Relaxed structures: P-421c Pd4Se(001) on Pm-3m LaAlO3(100)

2 cells of Pd4Se(001) on 4 of LaAlO3(100), with [110] along [010]; the film is strained by +1.6% and +1.6% in the plane and −1.8% along its normal. The learned potential PET-MAD placed the film on the substrate, for up to three pairs of terminations. DFT then relaxed up to 6 Å on each side of the interface, with the rest of the substrate held and the rest of the film rigid, and the same atoms of each slab alone.

The interface (20 Al, 20 La, 60 O, 40 Pd and 10 Se atoms), relaxed in r2SCAN+rVV10:
150
Lattice="7.5497 0 0 0 7.5497 0 0 0 46.08" pbc="T T F"
O 0.111 2.016 7.011
O 3.663 2.019 7.01
O 0.109 5.532 7.011
O 3.662 5.53 7.011
O 5.662 7.549 7.023
Al 5.663 1.917 7.065
O 5.663 3.774 7.112
Al 5.663 5.633 7.066
Al 1.887 1.713 7.171
Al 1.886 5.838 7.171
O 1.888 0 7.301
La 3.849 0.001 8.892
La 7.475 0.002 8.891
O 5.661 1.831 8.908
O 1.887 2.134 8.915
La 3.841 3.777 8.886
La 7.483 3.776 8.886
O 1.887 5.41 8.914
O 5.661 5.715 8.908
O 1.886 7.548 10.68
Al 1.888 1.913 10.798
O 3.782 1.868 10.796
Al 5.662 1.879 10.816
O 7.543 1.874 10.796
O 5.661 3.774 10.765
Al 1.888 5.634 10.798
O 3.781 5.678 10.795
Al 5.662 5.668 10.816
O 7.543 5.672 10.795
O 5.666 7.549 10.825
O 1.892 3.774 10.932
La 0 0 12.678
La 3.775 0 12.678
O 1.887 1.887 12.678
O 5.662 1.887 12.678
La 0 3.775 12.678
La 3.775 3.775 12.678
O 1.887 5.662 12.678
O 5.662 5.662 12.678
O 1.887 0 14.566
O 5.662 0 14.566
O 0 1.887 14.566
Al 1.887 1.887 14.566
O 3.775 1.887 14.566
Al 5.662 1.887 14.566
O 1.887 3.775 14.566
O 5.662 3.775 14.566
O 0 5.662 14.566
Al 1.887 5.662 14.566
O 3.775 5.662 14.566
Al 5.662 5.662 14.566
La 0 0 16.453
La 3.775 0 16.453
O 1.887 1.887 16.453
O 5.662 1.887 16.453
La 0 3.775 16.453
La 3.775 3.775 16.453
O 1.887 5.662 16.453
O 5.662 5.662 16.453
O 1.887 0 18.341
O 5.662 0 18.341
O 0 1.887 18.341
Al 1.887 1.887 18.341
O 3.775 1.887 18.341
Al 5.662 1.887 18.341
O 1.887 3.775 18.341
O 5.662 3.775 18.341
O 0 5.662 18.341
Al 1.887 5.662 18.341
O 3.775 5.662 18.341
Al 5.662 5.662 18.341
La 3.788 0.001 20.228
La 7.535 -0.001 20.226
O 5.645 1.869 20.235
O 1.906 1.988 20.234
La 0.001 3.775 20.227
La 3.774 3.775 20.228
O 1.869 5.563 20.234
O 5.681 5.681 20.235
O 1.877 0 21.894
O 5.673 0.001 22.145
Al 1.891 1.856 22.115
Al 5.66 1.9 22.136
O 7.548 1.904 22.098
O 5.652 3.776 22.102
Al 1.885 5.693 22.115
O 3.777 5.667 22.096
Al 5.665 5.651 22.136
O 3.777 1.882 22.167
O 7.548 5.647 22.169
O 1.897 3.775 22.289
La 3.771 0.003 23.997
O 1.83 1.595 23.985
La 0.048 3.713 24.02
La 3.732 3.838 24.021
O 1.946 5.956 23.985
La 0.007 7.548 23.994
O 5.73 1.893 24.062
O 5.593 5.657 24.062
O 1.888 3.776 25.581
Pd 5.301 2.207 26.199
Pd 6.028 5.351 26.199
Pd 2.38 1.668 26.286
Pd 1.398 5.888 26.286
Pd 7.176 0.419 27.079
Pd 0.273 3.328 27.143
Pd 3.506 4.229 27.142
Pd 4.153 7.139 27.08
Se 1.889 0.003 27.992
Se 5.664 3.779 28.104
Pd 5.16 1.485 28.882
Pd 2.421 2.305 28.92
Pd 1.358 5.253 28.92
Pd 6.169 6.073 28.881
Pd 0.411 0.516 29.94
Pd 3.369 7.041 29.938
Pd 7.164 3.236 29.993
Pd 4.165 4.322 29.995
Se 5.663 0.003 30.814
Se 1.889 3.778 30.815
Pd 2.426 1.517 31.678
Pd 5.133 2.266 31.679
Pd 6.201 5.292 31.678
Pd 1.358 6.04 31.679
Pd 7.172 0.529 32.739
Pd 0.379 3.248 32.739
Pd 3.397 4.304 32.739
Pd 4.154 7.023 32.739
Se 1.888 0.006 33.6
Se 5.663 3.781 33.6
Pd 5.128 1.508 34.47
Pd 2.429 2.275 34.469
Pd 1.353 5.283 34.47
Pd 6.204 6.05 34.469
Pd 0.421 0.52 35.492
Pd 7.133 3.26 35.486
Pd 4.196 4.295 35.492
Pd 3.359 7.035 35.486
Se 5.664 0.007 36.365
Se 1.89 3.782 36.365
Pd 2.401 1.581 37.344
Pd 6.176 5.355 37.344
Pd 5.166 2.203 37.355
Pd 1.391 5.978 37.355
Pd 7.285 0.554 38.157
Pd 0.277 3.228 38.152
Pd 3.51 4.329 38.157
Pd 4.052 7.002 38.152
Se 1.895 0.011 39.158
Se 5.67 3.786 39.158

The slab of Pm-3m LaAlO3(100) alone (20 Al, 20 La and 60 O atoms), relaxed in r2SCAN+rVV10:
100
Lattice="7.5497 0 0 0 7.5497 0 0 0 32" pbc="T T F"
Al 5.663 1.917 6.814
O 0.111 2.016 6.76
O 3.663 2.019 6.759
O 0.109 5.532 6.76
O 3.662 5.53 6.76
Al 5.663 5.633 6.814
O 5.662 7.549 6.772
Al 1.887 1.713 6.92
O 5.663 3.774 6.861
Al 1.886 5.838 6.92
O 1.888 0 7.05
La 3.849 0.001 8.641
La 7.475 0.002 8.64
La 3.841 3.777 8.635
La 7.483 3.776 8.635
O 5.661 1.831 8.656
O 1.887 2.134 8.664
O 1.887 5.41 8.663
O 5.661 5.715 8.657
O 1.886 7.548 10.429
Al 1.888 1.913 10.547
O 3.782 1.868 10.545
O 7.543 1.874 10.545
O 5.661 3.774 10.514
Al 1.888 5.634 10.547
O 3.781 5.678 10.544
O 7.543 5.672 10.544
Al 5.662 1.879 10.565
Al 5.662 5.668 10.565
O 5.666 7.549 10.574
O 1.892 3.774 10.681
La 0 0 12.427
La 3.775 0 12.427
O 1.887 1.887 12.427
O 5.662 1.887 12.427
La 0 3.775 12.427
La 3.775 3.775 12.427
O 1.887 5.662 12.427
O 5.662 5.662 12.427
O 1.887 0 14.315
O 5.662 0 14.315
O 0 1.887 14.315
Al 1.887 1.887 14.315
O 3.775 1.887 14.315
Al 5.662 1.887 14.315
O 1.887 3.775 14.315
O 5.662 3.775 14.315
O 0 5.662 14.315
Al 1.887 5.662 14.315
O 3.775 5.662 14.315
Al 5.662 5.662 14.315
La 0 0 16.202
La 3.775 0 16.202
O 1.887 1.887 16.202
O 5.662 1.887 16.202
La 0 3.775 16.202
La 3.775 3.775 16.202
O 1.887 5.662 16.202
O 5.662 5.662 16.202
O 1.887 0 18.09
O 5.662 0 18.09
O 0 1.887 18.09
Al 1.887 1.887 18.09
O 3.775 1.887 18.09
Al 5.662 1.887 18.09
O 1.887 3.775 18.09
O 5.662 3.775 18.09
O 0 5.662 18.09
Al 1.887 5.662 18.09
O 3.775 5.662 18.09
Al 5.662 5.662 18.09
La 3.806 0 19.943
La 7.526 0 19.963
O 5.65 1.86 19.992
O 1.883 2.012 19.992
La 3.791 3.775 19.993
La 7.547 3.775 19.986
O 1.883 5.538 19.993
O 5.65 5.69 19.991
O 2.004 0 21.608
O 5.801 3.775 21.82
O 5.535 0 21.899
O 7.541 1.742 21.876
Al 1.877 1.863 21.871
Al 5.647 1.93 21.938
O 3.767 2.009 21.914
O 3.767 5.542 21.914
Al 5.647 5.62 21.938
Al 1.877 5.687 21.871
O 7.54 5.808 21.876
O 1.729 3.775 22.104
La 0.014 0.001 23.627
La 3.745 0.001 23.591
O 1.915 1.516 23.734
O 1.915 6.034 23.735
O 5.701 1.874 23.882
La 3.415 3.776 23.933
La 7.48 3.776 23.887
O 5.7 5.676 23.881
O 1.68 3.775 25.198

The strained slab of P-421c Pd4Se(001) alone (40 Pd and 10 Se atoms), relaxed in r2SCAN+rVV10:
50
Lattice="7.5497 0 0 0 7.5497 0 0 0 25.92" pbc="T T F"
Pd 2.434 1.697 6.517
Pd 5.121 2.094 6.516
Pd 6.209 5.47 6.517
Pd 1.346 5.866 6.516
Pd 7.151 0.463 7.363
Pd 0.402 3.325 7.364
Pd 3.376 4.239 7.365
Pd 4.178 7.101 7.361
Se 1.889 0.006 8.12
Se 5.664 3.782 8.123
Pd 5.13 1.479 9.157
Pd 2.424 2.309 9.158
Pd 1.353 5.255 9.158
Pd 6.197 6.085 9.157
Pd 0.413 0.527 10.146
Pd 7.138 3.261 10.146
Pd 4.188 4.303 10.148
Pd 3.363 7.036 10.145
Se 5.662 0.006 11.048
Se 1.887 3.781 11.048
Pd 2.424 1.52 11.888
Pd 5.131 2.269 11.889
Pd 6.199 5.295 11.888
Pd 1.356 6.043 11.889
Pd 7.17 0.532 12.949
Pd 0.377 3.251 12.948
Pd 3.395 4.307 12.949
Pd 4.152 7.026 12.948
Se 1.886 0.009 13.81
Se 5.661 3.784 13.81
Pd 5.125 1.511 14.68
Pd 2.426 2.278 14.678
Pd 1.351 5.286 14.68
Pd 6.201 6.053 14.678
Pd 0.418 0.523 15.702
Pd 7.131 3.263 15.696
Pd 4.193 4.298 15.702
Pd 3.356 7.038 15.696
Se 5.662 0.01 16.575
Se 1.887 3.785 16.575
Pd 2.399 1.583 17.554
Pd 5.163 2.206 17.565
Pd 6.174 5.358 17.554
Pd 1.389 5.981 17.565
Pd 7.282 0.557 18.367
Pd 0.275 3.231 18.362
Pd 3.507 4.332 18.367
Pd 4.049 7.005 18.362
Se 1.893 0.014 19.368
Se 5.667 3.789 19.368

The interface (20 Al, 20 La, 60 O, 40 Pd and 10 Se atoms), relaxed in r2SCAN+rVV10:
150
Lattice="7.5497 0 0 0 7.5497 0 0 0 46.08" pbc="T T F"
O 5.663 3.775 6.5
O 1.887 1.883 7.805
La 3.934 3.773 7.794
La 7.397 3.777 7.792
O 1.878 5.673 7.806
O 5.656 1.515 7.954
O 5.662 6.032 7.956
La 3.807 -0.001 8.073
La 7.521 7.549 8.074
O 5.663 3.773 9.585
Al 1.887 1.929 9.737
Al 1.886 5.62 9.737
O 1.889 0 9.772
O 0 1.873 9.787
O 3.774 1.874 9.79
Al 5.662 1.863 9.816
O 0 5.674 9.791
O 3.774 5.673 9.787
Al 5.662 5.685 9.816
O 1.887 3.775 9.871
O 5.662 7.548 10.078
La 0.033 0.003 11.709
La 3.739 0.002 11.708
O 1.886 1.855 11.685
O 5.664 2.01 11.687
La 0.015 3.777 11.678
La 3.756 3.777 11.677
O 5.661 5.537 11.687
O 1.888 5.694 11.686
O 1.887 0 13.574
O 5.662 0 13.574
O 0 1.887 13.574
Al 1.887 1.887 13.574
O 3.775 1.887 13.574
Al 5.662 1.887 13.574
O 1.887 3.775 13.574
O 5.662 3.775 13.574
O 0 5.662 13.574
Al 1.887 5.662 13.574
O 3.775 5.662 13.574
Al 5.662 5.662 13.574
La 0 0 15.462
La 3.775 0 15.462
O 1.887 1.887 15.462
O 5.662 1.887 15.462
La 0 3.775 15.462
La 3.775 3.775 15.462
O 1.887 5.662 15.462
O 5.662 5.662 15.462
O 1.887 0 17.349
O 5.662 0 17.349
O 0 1.887 17.349
Al 1.887 1.887 17.349
O 3.775 1.887 17.349
Al 5.662 1.887 17.349
O 1.887 3.775 17.349
O 5.662 3.775 17.349
O 0 5.662 17.349
Al 1.887 5.662 17.349
O 3.775 5.662 17.349
Al 5.662 5.662 17.349
La 0 0 19.236
La 3.775 0 19.236
O 1.887 1.887 19.236
O 5.662 1.887 19.236
La 0 3.775 19.236
La 3.775 3.775 19.236
O 1.887 5.662 19.236
O 5.662 5.662 19.236
O 5.71 3.774 21.016
O 7.543 1.831 21.111
Al 1.883 1.873 21.113
O 3.776 1.923 21.146
Al 5.664 1.914 21.139
O 1.849 3.774 21.149
O 3.778 5.627 21.107
Al 5.65 5.63 21.144
Al 1.896 5.673 21.108
O 1.931 7.548 21.066
O 7.541 5.714 21.156
O 5.614 7.545 21.268
O 1.851 1.811 23.005
La 0.036 3.78 23.002
La 3.726 3.757 23.018
O 1.923 5.735 22.992
La 0.056 7.54 23.015
La 3.729 7.546 23.042
O 5.685 2.147 23.067
O 5.596 5.379 23.098
O 5.72 0.001 24.57
O 1.942 3.773 24.727
O 3.8 1.917 24.82
O 7.497 5.54 24.799
Al 1.882 5.596 24.844
O 1.776 0.023 24.88
Al 5.682 1.72 24.873
Al 1.874 1.926 24.897
O 7.49 2.078 24.915
O 3.79 5.727 24.924
Al 5.674 5.828 24.933
Pd 4.534 3.073 26.665
Pd 7.311 3.432 26.675
Pd 3.569 7.108 26.738
Pd 0.759 6.794 26.842
Pd 6.199 0.877 27.561
Pd 2.422 4.565 27.584
Pd 5.522 5.553 27.57
Pd 1.701 1.797 27.652
Se 3.945 1.228 28.439
Se 0.18 5.045 28.436
Pd 4.502 3.542 29.344
Pd 7.188 2.731 29.39
Pd 3.438 6.486 29.404
Pd 0.718 7.338 29.45
Pd 5.452 0.704 30.397
Pd 2.513 1.761 30.441
Pd 1.679 4.471 30.389
Pd 6.264 5.511 30.419
Se 0.18 1.247 31.302
Se 3.961 4.996 31.293
Pd 4.514 2.744 32.145
Pd 7.221 3.493 32.145
Pd 0.74 6.519 32.145
Pd 3.446 7.268 32.145
Pd 6.242 0.701 33.205
Pd 1.71 1.757 33.205
Pd 2.467 4.476 33.205
Pd 5.485 5.532 33.205
Se 3.976 1.234 34.067
Se 0.202 5.009 34.067
Pd 7.216 2.735 34.937
Pd 4.517 3.503 34.935
Pd 3.441 6.51 34.937
Pd 0.742 7.278 34.935
Pd 5.447 0.713 35.953
Pd 2.509 1.747 35.959
Pd 1.672 4.488 35.953
Pd 6.284 5.522 35.959
Se 0.203 1.234 36.832
Se 3.978 5.009 36.832
Pd 4.489 2.808 37.811
Pd 7.254 3.43 37.822
Pd 0.714 6.583 37.811
Pd 3.479 7.205 37.822
Pd 6.14 0.68 38.618
Pd 1.823 1.782 38.623
Pd 2.365 4.455 38.618
Pd 5.598 5.556 38.623
Se 3.983 1.239 39.625
Se 0.208 5.014 39.625

The slab of Pm-3m LaAlO3(100) alone (20 Al, 20 La and 60 O atoms), relaxed in r2SCAN+rVV10:
100
Lattice="7.5497 0 0 0 7.5497 0 0 0 32" pbc="T T F"
O 5.663 3.775 6.798
O 1.887 1.883 8.103
La 3.934 3.773 8.091
La 7.397 3.777 8.089
O 1.878 5.673 8.104
O 5.656 1.515 8.252
O 5.662 6.032 8.253
La 3.807 -0.001 8.371
La 7.521 7.549 8.371
O 5.663 3.773 9.883
Al 1.887 1.929 10.034
Al 1.886 5.62 10.035
O 1.889 0 10.069
O 0 1.873 10.084
O 3.774 1.874 10.087
Al 5.662 1.863 10.113
O 0 5.674 10.089
O 3.774 5.673 10.085
Al 5.662 5.685 10.114
O 1.887 3.775 10.169
O 5.662 7.548 10.375
La 0.033 0.003 12.007
La 3.739 0.002 12.006
O 1.886 1.855 11.983
O 5.664 2.01 11.985
La 0.015 3.777 11.976
La 3.756 3.777 11.975
O 5.661 5.537 11.984
O 1.888 5.694 11.983
O 1.887 0 13.872
O 5.662 0 13.872
O 0 1.887 13.872
Al 1.887 1.887 13.872
O 3.775 1.887 13.872
Al 5.662 1.887 13.872
O 1.887 3.775 13.872
O 5.662 3.775 13.872
O 0 5.662 13.872
Al 1.887 5.662 13.872
O 3.775 5.662 13.872
Al 5.662 5.662 13.872
La 0 0 15.759
La 3.775 0 15.759
O 1.887 1.887 15.759
O 5.662 1.887 15.759
La 0 3.775 15.759
La 3.775 3.775 15.759
O 1.887 5.662 15.759
O 5.662 5.662 15.759
O 1.887 0 17.647
O 5.662 0 17.647
O 0 1.887 17.647
Al 1.887 1.887 17.647
O 3.775 1.887 17.647
Al 5.662 1.887 17.647
O 1.887 3.775 17.647
O 5.662 3.775 17.647
O 0 5.662 17.647
Al 1.887 5.662 17.647
O 3.775 5.662 17.647
Al 5.662 5.662 17.647
La 0 0 19.534
La 3.775 0 19.534
O 1.887 1.887 19.534
O 5.662 1.887 19.534
La 0 3.775 19.534
La 3.775 3.775 19.534
O 1.887 5.662 19.534
O 5.662 5.662 19.534
O 5.663 3.775 21.291
O 1.888 0 21.397
O 0.005 1.871 21.429
Al 1.888 1.88 21.405
O 3.77 1.872 21.428
Al 5.663 1.916 21.424
Al 5.663 5.634 21.424
O 0.005 5.679 21.429
Al 1.888 5.67 21.406
O 3.77 5.678 21.429
O 5.662 0 21.55
O 1.887 3.775 21.458
La 0.071 0.001 23.335
La 3.704 0.001 23.335
O 1.888 1.832 23.318
O 5.662 2.141 23.315
La 0.061 3.776 23.343
La 3.715 3.775 23.342
O 5.662 5.409 23.315
O 1.888 5.718 23.318
O 5.663 0 24.916
Al 5.663 1.711 25.058
O 1.888 3.776 25.102
Al 5.663 5.839 25.058
O 1.888 0.001 25.194
Al 1.888 1.916 25.162
O 3.891 2.021 25.214
O 7.434 2.021 25.214
O 3.891 5.529 25.214
O 7.434 5.529 25.214
Al 1.888 5.635 25.162

The interface (20 Al, 20 La, 60 O, 40 Pd and 10 Se atoms), relaxed in r2SCAN+rVV10:
150
Lattice="7.5497 0 0 0 7.5497 0 0 0 44.8" pbc="T T F"
O 0.111 2.016 6.541
O 3.663 2.019 6.54
O 0.109 5.532 6.541
O 3.662 5.53 6.54
Al 5.663 1.917 6.595
O 5.663 3.774 6.641
Al 5.663 5.633 6.595
O 5.662 7.549 6.552
Al 1.887 1.713 6.7
Al 1.886 5.838 6.701
O 1.888 0 6.83
La 3.849 0.001 8.421
La 7.475 0.002 8.421
O 5.661 1.831 8.437
O 1.887 2.134 8.444
La 3.841 3.777 8.415
La 7.483 3.776 8.416
O 1.887 5.41 8.443
O 5.661 5.715 8.437
O 1.886 7.548 10.21
Al 1.888 1.913 10.327
O 3.782 1.868 10.325
Al 5.662 1.879 10.346
O 7.543 1.874 10.325
O 5.661 3.774 10.295
Al 1.888 5.634 10.327
O 3.781 5.678 10.325
Al 5.662 5.668 10.345
O 7.543 5.672 10.325
O 5.666 7.549 10.355
O 1.892 3.774 10.461
La 0 0 12.208
La 3.775 0 12.208
O 1.887 1.887 12.208
O 5.662 1.887 12.208
La 0 3.775 12.208
La 3.775 3.775 12.208
O 1.887 5.662 12.208
O 5.662 5.662 12.208
O 1.887 0 14.095
O 5.662 0 14.095
O 0 1.887 14.095
Al 1.887 1.887 14.095
O 3.775 1.887 14.095
Al 5.662 1.887 14.095
O 1.887 3.775 14.095
O 5.662 3.775 14.095
O 0 5.662 14.095
Al 1.887 5.662 14.095
O 3.775 5.662 14.095
Al 5.662 5.662 14.095
La 0 0 15.983
La 3.775 0 15.983
O 1.887 1.887 15.983
O 5.662 1.887 15.983
La 0 3.775 15.983
La 3.775 3.775 15.983
O 1.887 5.662 15.983
O 5.662 5.662 15.983
O 1.887 0 17.87
O 5.662 0 17.87
O 0 1.887 17.87
Al 1.887 1.887 17.87
O 3.775 1.887 17.87
Al 5.662 1.887 17.87
O 1.887 3.775 17.87
O 5.662 3.775 17.87
O 0 5.662 17.87
Al 1.887 5.662 17.87
O 3.775 5.662 17.87
Al 5.662 5.662 17.87
La 3.79 0.002 19.747
La 7.537 0.001 19.756
O 5.65 1.834 19.771
O 1.897 2.007 19.764
La 0.003 3.774 19.757
La 3.773 3.772 19.764
O 1.858 5.554 19.765
O 5.687 5.712 19.762
O 1.902 0.014 21.396
Al 1.884 1.871 21.643
O 5.684 3.77 21.565
O 3.779 5.637 21.602
Al 1.889 5.692 21.646
O -0.001 1.866 21.663
O 3.772 1.91 21.7
Al 5.66 1.901 21.683
Al 5.657 5.641 21.651
O 7.541 5.681 21.711
O 5.648 7.545 21.745
O 1.865 3.773 21.845
O 1.866 1.553 23.534
O 1.961 6.012 23.479
La 0.047 7.523 23.533
La 3.754 7.53 23.483
O 5.696 1.998 23.61
La 3.711 3.817 23.6
La 7.53 3.762 23.572
O 5.571 5.518 23.567
O 1.838 3.861 24.982
Pd 5.816 6.043 25.64
Pd 5.4 1.235 25.72
Pd 1.965 1.944 25.726
Pd 0.855 5.158 26.332
Se 5.584 3.624 26.492
Se 2.032 7.291 26.583
Pd 7.262 0.162 27.407
Pd 3.387 4.156 27.507
Pd 0.193 2.875 27.574
Pd 4.202 6.938 27.553
Pd 6.261 5.158 28.388
Pd 2.433 1.41 28.49
Pd 5.163 2.087 28.478
Pd 1.549 6.065 28.751
Se 1.869 3.653 29.384
Se 5.754 7.417 29.383
Pd 4.219 4.206 30.217
Pd 0.392 0.56 30.268
Pd 7.149 3.243 30.275
Pd 3.522 6.963 30.34
Pd 5.178 1.442 31.32
Pd 2.474 2.195 31.325
Pd 1.403 5.217 31.32
Pd 6.249 5.97 31.325
Se 5.711 3.706 32.184
Se 1.936 7.481 32.184
Pd 7.225 0.467 33.05
Pd 0.424 3.174 33.05
Pd 3.45 4.242 33.05
Pd 4.199 6.949 33.05
Pd 2.464 1.461 34.07
Pd 5.183 2.172 34.066
Pd 6.239 5.236 34.07
Pd 1.408 5.947 34.066
Se 1.938 3.706 35.014
Se 5.713 7.481 35.014
Pd 0.458 0.415 35.784
Pd 7.193 3.222 35.785
Pd 4.232 4.19 35.784
Pd 3.418 6.997 35.785
Pd 5.162 1.587 36.864
Pd 2.489 2.054 36.868
Pd 1.387 5.362 36.864
Pd 6.264 5.829 36.868
Se 5.71 3.708 37.943
Se 1.935 7.482 37.943
Pd 7.127 0.499 38.332
Pd 0.524 3.153 38.334
Pd 3.352 4.274 38.332
Pd 4.299 6.928 38.334

The strained slab of P-421c Pd4Se(001) alone (40 Pd and 10 Se atoms), relaxed in r2SCAN+rVV10:
50
Lattice="7.5497 0 0 0 7.5497 0 0 0 25.6" pbc="T T F"
Se 1.933 7.517 6.572
Pd 5.519 1.341 6.798
Pd 5.902 6.161 6.791
Pd 2.783 2.238 7.02
Pd 1.082 5.247 7.018
Se 5.708 3.752 7.121
Pd 0.067 0.229 8.129
Pd 3.8 7.257 8.127
Pd 0.222 2.95 8.192
Pd 3.638 4.535 8.192
Pd 5.079 2.312 9.289
Pd 6.326 5.178 9.287
Pd 2.255 1.411 9.45
Pd 1.61 6.074 9.448
Se 5.704 7.521 9.874
Se 1.926 3.742 10.059
Pd 7.227 3.19 11.004
Pd 4.176 4.299 11.003
Pd 0.297 0.472 11.051
Pd 3.561 7.014 11.053
Pd 5.167 1.48 12.044
Pd 2.463 2.232 12.049
Pd 1.392 5.255 12.044
Pd 6.238 6.007 12.049
Se 5.7 3.743 12.908
Se 1.925 7.518 12.908
Pd 7.214 0.505 13.774
Pd 0.414 3.212 13.774
Pd 3.44 4.28 13.774
Pd 4.188 6.986 13.774
Pd 2.454 1.499 14.794
Pd 5.172 2.209 14.791
Pd 6.228 5.273 14.794
Pd 1.397 5.984 14.791
Se 1.927 3.743 15.739
Se 5.702 7.518 15.739
Pd 0.447 0.452 16.508
Pd 7.183 3.26 16.51
Pd 4.222 4.227 16.508
Pd 3.408 7.035 16.51
Pd 5.151 1.624 17.588
Pd 2.478 2.091 17.592
Pd 1.376 5.399 17.588
Pd 6.253 5.866 17.592
Se 5.699 3.745 18.667
Se 1.924 7.52 18.667
Pd 7.116 0.537 19.057
Pd 0.513 3.19 19.059
Pd 3.341 4.312 19.057
Pd 4.288 6.965 19.059
